Relaxed structures: R-3 CaPtF6(01-12) on Pbca HfO2(011)

2 cells of CaPtF6(01-12) on 1 of HfO2(011), with [2-1-10] along [100]; the film is strained by −0.6% and −2.6% in the plane and +0.6% along its normal. The learned potential PET-MAD placed the film on the substrate, for up to three pairs of terminations. DFT then relaxed up to 6 Å on each side of the interface, with the rest of the substrate held and the rest of the film rigid, and the same atoms of each slab alone.

The interface (10 Ca, 60 F, 32 Hf, 64 O and 10 Pt atoms), relaxed in r2SCAN+rVV10:
176
Lattice="5.037 0 0 0 11.2489 0 0 0 51.2" pbc="T T F"
O 0.531 0.666 6.895
O 2.388 6.559 7.035
Hf 1.381 4.963 7.598
O 2.559 3.293 7.682
Hf 4.285 10.659 7.686
O 0.095 3.296 7.799
O 0.124 8.842 7.832
O 2.68 9.297 7.974
O 4.642 5.66 8.242
Hf 3.68 7.471 8.283
Hf 1.297 1.777 8.382
O 3.07 0.688 8.607
Hf 3.849 3.843 9.274
O 2.065 5.073 9.433
O 0.369 11.083 9.375
Hf 1.353 9.248 9.579
O 0.026 7.657 10.043
O 0.064 2.301 10.138
O 2.563 7.576 10.059
O 2.558 2.433 10.315
Hf 3.752 0.721 10.627
O 3.097 10.027 10.568
O 4.475 5.002 10.905
Hf 1.214 6.138 10.974
Hf 3.833 8.391 11.66
O 0.644 9.457 11.651
Hf 1.23 2.569 11.976
O 1.879 4.489 12.089
O 2.506 0.842 12.29
O 5.025 0.785 12.399
O 2.506 6.882 12.508
O 5.025 6.825 12.616
O 4.375 3.171 12.835
Hf 3.749 5.109 12.914
O 3.181 9.522 13.215
Hf 1.288 10.563 13.238
Hf 3.749 1.519 13.978
O 1.856 2.561 14.002
Hf 1.288 6.974 14.303
O 0.662 8.912 14.382
O 0.012 5.258 14.6
O 2.531 5.201 14.709
O 0.012 0.049 14.818
O 2.531 11.241 14.926
O 3.181 7.588 15.145
Hf 3.807 9.525 15.224
O 4.375 2.689 15.525
Hf 1.23 3.731 15.548
Hf 3.807 5.936 16.288
O 0.662 6.977 16.312
Hf 1.23 0.142 16.613
O 1.856 2.079 16.692
O 2.506 9.674 16.91
O 5.025 9.617 17.019
O 2.506 4.465 17.128
O 5.025 4.408 17.236
O 4.375 0.755 17.455
Hf 3.749 2.692 17.534
O 3.181 7.105 17.835
Hf 1.288 8.147 17.858
O 1.856 0.144 18.622
Hf 3.749 10.352 18.598
Hf 1.288 4.558 18.922
O 0.662 6.495 19.002
O 0.012 2.841 19.22
O 2.531 2.785 19.329
O 0.012 8.881 19.438
O 2.549 8.814 19.536
O 3.162 5.17 19.772
Hf 3.81 7.09 19.845
O 4.393 0.222 20.177
Hf 1.215 1.285 20.175
Hf 3.821 3.53 20.895
O 0.588 4.63 20.933
Hf 1.277 8.952 21.197
O 1.939 10.882 21.245
O 2.491 7.237 21.502
O 4.996 7.322 21.65
O 5.034 2.007 21.818
O 2.487 2.088 21.778
Hf 3.707 0.398 22.243
O 4.647 9.796 22.442
O 3.005 4.537 22.495
Hf 1.214 5.78 22.558
O 1.937 8.975 23.214
Hf 3.735 7.873 23.32
Hf 1.382 2.188 23.566
O 0.441 4.008 23.632
O 2.348 0.369 23.784
O 4.927 0.794 24.004
O 4.954 6.393 24.001
O 2.493 6.418 24.071
Hf 0.761 10.229 24.21
Hf 3.715 4.765 24.369
O 2.773 3.024 24.928
O 4.394 8.932 24.929
F 1.949 10.192 26
F 2.881 5.452 26.335
F 0.059 4.372 26.398
F 0.572 1.516 26.73
F 0.59 7.215 26.789
Ca 3.604 2.662 27.131
Ca 3.589 8.295 27.128
F 4.528 10.287 27.154
Pt 1.28 5.531 27.482
Pt 1.176 11.095 27.579
F 2.811 0.782 28.006
F 1.948 3.849 28.157
F 1.819 9.455 28.354
F 2.443 6.673 28.484
F 4.992 5.678 28.87
F 0.33 0.58 29.117
F 4.277 3.024 29.375
F 4.285 8.587 29.397
F 1.905 2.432 30.493
F 2.805 5.052 30.532
F 2.831 10.687 30.527
F 1.857 8.088 30.582
Pt 3.485 3.34 31.126
Ca 0.926 6.143 31.078
Pt 3.484 8.964 31.136
Ca 0.989 0.521 31.229
F 4.191 1.663 31.78
F 0.036 4.226 31.803
F 4.191 7.288 31.78
F 0.036 9.851 31.803
F 2.639 3.661 32.844
F 2.639 9.286 32.844
F 1.817 0.86 33.203
F 1.817 6.484 33.203
F 4.421 0.289 34.242
F 4.421 5.913 34.242
F 0.269 2.849 34.268
F 0.269 8.474 34.268
Pt 0.969 1.175 34.927
Ca 3.49 3.987 34.927
Pt 0.969 6.799 34.927
Ca 3.49 9.611 34.927
F 2.554 2.062 35.609
F 1.673 5.124 35.585
F 2.554 7.687 35.609
F 1.673 10.749 35.585
F 0.121 1.498 36.65
F 0.121 7.122 36.65
F 4.335 4.321 37.009
F 4.335 9.945 37.009
F 1.902 3.75 38.048
F 1.902 9.374 38.048
F 2.788 0.686 38.073
F 2.788 6.31 38.073
Ca 0.972 1.823 38.733
Pt 3.488 4.636 38.733
Ca 0.972 7.447 38.733
Pt 3.488 10.26 38.733
F 4.157 2.933 39.378
F 0.016 5.544 39.418
F 4.157 8.558 39.378
F 0.016 11.168 39.418
F 2.599 4.965 40.427
F 2.599 10.59 40.427
F 1.665 2.098 40.885
F 1.665 7.722 40.885
F 0.14 4.232 41.939
F 0.14 9.857 41.939
F 4.258 1.613 41.984
F 4.258 7.238 41.984
Ca 3.273 5.32 42.491
Ca 3.273 10.945 42.491
Pt 0.803 2.537 42.61
Pt 0.803 8.161 42.61
F 1.474 0.837 43.286
F 2.384 3.45 43.251
F 1.474 6.462 43.286
F 2.384 9.074 43.251
F 4.98 2.967 44.255
F 4.98 8.591 44.255

The strained slab of R-3 CaPtF6(01-12) alone (10 Ca, 60 F and 10 Pt atoms), relaxed in r2SCAN+rVV10:
80
Lattice="5.037 0 0 0 11.2489 0 0 0 32" pbc="T T F"
F 2.415 10.173 6.787
F 2.754 6.433 6.935
F 0.849 1.459 7.083
F 0.361 4.673 7.307
F 4.969 10.178 7.793
F 0.61 7.398 8.12
Ca 3.609 8.453 8.156
Pt 1.52 11.21 8.152
Ca 4.516 2.812 8.331
Pt 1.612 5.753 8.352
F 3.102 1.052 8.47
F 2.614 4.089 8.536
F 2.116 9.752 9.263
F 2.827 6.77 9.451
F 0.638 0.913 9.628
F 0.516 5.272 9.893
F 4.392 8.743 10.398
F 4.416 2.985 10.482
F 1.947 2.531 11.459
F 2.884 5.138 11.512
F 1.902 8.187 11.516
F 2.907 10.816 11.539
Ca 0.978 0.61 12.043
Ca 0.985 6.225 12.041
Pt 3.524 3.422 12.132
Pt 3.523 9.059 12.112
F 4.221 1.75 12.755
F 0.066 4.313 12.778
F 4.221 7.375 12.755
F 0.066 9.937 12.778
F 2.669 3.748 13.819
F 2.669 9.373 13.819
F 1.847 0.947 14.178
F 1.847 6.571 14.178
F 4.451 0.375 15.217
F 0.299 2.936 15.242
F 4.451 6 15.217
F 0.299 8.561 15.242
Pt 0.999 1.262 15.902
Ca 3.52 4.073 15.902
Pt 0.999 6.886 15.902
Ca 3.52 9.698 15.902
F 2.584 2.149 16.584
F 1.703 5.211 16.56
F 2.584 7.774 16.584
F 1.703 10.835 16.56
F 0.151 1.585 17.625
F 0.151 7.209 17.625
F 4.365 4.408 17.983
F 4.365 10.032 17.983
F 2.817 0.773 19.048
F 1.932 3.836 19.022
F 2.817 6.397 19.048
F 1.932 9.461 19.022
Ca 1.002 1.91 19.707
Pt 3.518 4.722 19.707
Ca 1.002 7.534 19.707
Pt 3.518 10.347 19.707
F 0.046 0.006 20.393
F 4.187 3.02 20.353
F 0.046 5.631 20.393
F 4.187 8.645 20.353
F 2.628 5.052 21.402
F 2.628 10.677 21.402
F 1.695 2.184 21.86
F 1.695 7.809 21.86
F 0.17 4.319 22.914
F 0.17 9.944 22.914
F 4.288 1.7 22.958
F 4.288 7.324 22.958
Ca 3.303 5.407 23.466
Ca 3.303 11.032 23.466
Pt 0.833 2.623 23.585
Pt 0.833 8.248 23.585
F 2.414 3.537 24.226
F 2.414 9.161 24.226
F 1.504 0.924 24.261
F 1.504 6.549 24.261
F 5.01 3.054 25.23
F 5.01 8.678 25.23
